Tetragonal ZnTl2SnSb4 from first principles

This crystal was derived from ZnIn2SnP4 (I-42m; itself a constructed crystal) by replacing In by Tl, then replacing P by Sb.

How was it computed?
Structure relaxed by r2SCAN in our DFT code. Also run on that structure: MGGAC (VASP). Relaxed separately: PBEsol (our DFT code) and the machine-learned potential MACE-MPA-0.

Computing times, on virtual CPUs of a shared AMD EPYC server
Method | k-points | One run
r2SCAN (our DFT code) | 10×10×10 | 2.4 min on 2 CPUs
PBEsol (our DFT code) | 10×10×10 | 2.7 min on 1 CPU
MGGAC (VASP) | 10×10×10 | not given
r2SCAN+SOC (our DFT code) | 10×10×10 | 2.1 min on 6 CPUs
HSE06 (our DFT code) | 10×10×10 | 2.4 min on 16 CPUs
HISS (our DFT code) | 10×10×10 | 2.2 min on 16 CPUs
MACE-MPA-0 | n/a | under 1 s on 1 CPU
One run is the wall time to compute the 8-atom cell from scratch, at fixed geometry with those k-points, plus any analysis of its bands, orbitals and charges, which differs between methods.

Spin-orbit coupling is left out of the properties listed below, though the crystal holds Sb and Tl. MGGAC is a meta-GGA whose exchange comes from a model hole and depends on the kinetic energy density alone. The density of states is a broadened average over interpolated bands, and can be 20% or more from the value at the Fermi level itself.

Where are the atoms?
The crystal is tetragonal (I-42m). Its primitive cell in extended XYZ format, in Å:
8
Lattice="-3.2428 3.2428 6.5404 3.2428 -3.2428 6.5404 3.2428 3.2428 -6.5404" pbc="T T T"
Sb -1.7 1.7 8.075
Sb 1.7 1.7 5.006
Sb 1.7 -1.7 8.075
Sb 1.542 1.542 -1.535
Zn 0 0 0
Tl 3.243 0 3.27
Tl 0 3.243 3.27
Sn 0 0 6.54

What does the calculation predict?
Property | r2SCAN | PBEsol | MACE-MPA-0 | MGGAC
Band gap (eV) | 0.00 | 0.00 | n/a | 0.10
Formation energy (eV/atom) | −0.001 | 0.086 | 0.047 | n/a
Volume per atom (Å³) | 34.39 | 33.75 | 35.10 | n/a
Bulk modulus (GPa) | n/a | 41 | 41 | n/a
Density of states at E_F (states/eV per atom) | 0.04 | 0.07 | n/a | n/a
Shear modulus (GPa) | n/a | 19 | 13 | n/a
Debye temperature from elasticity (K) | n/a | 173 | 144 | n/a

It has no band gap in r2SCAN. It has none in HSE06 or HISS either.

What is known of its stability?
At 0 K, r2SCAN finds no imaginary vibration at the zone centre.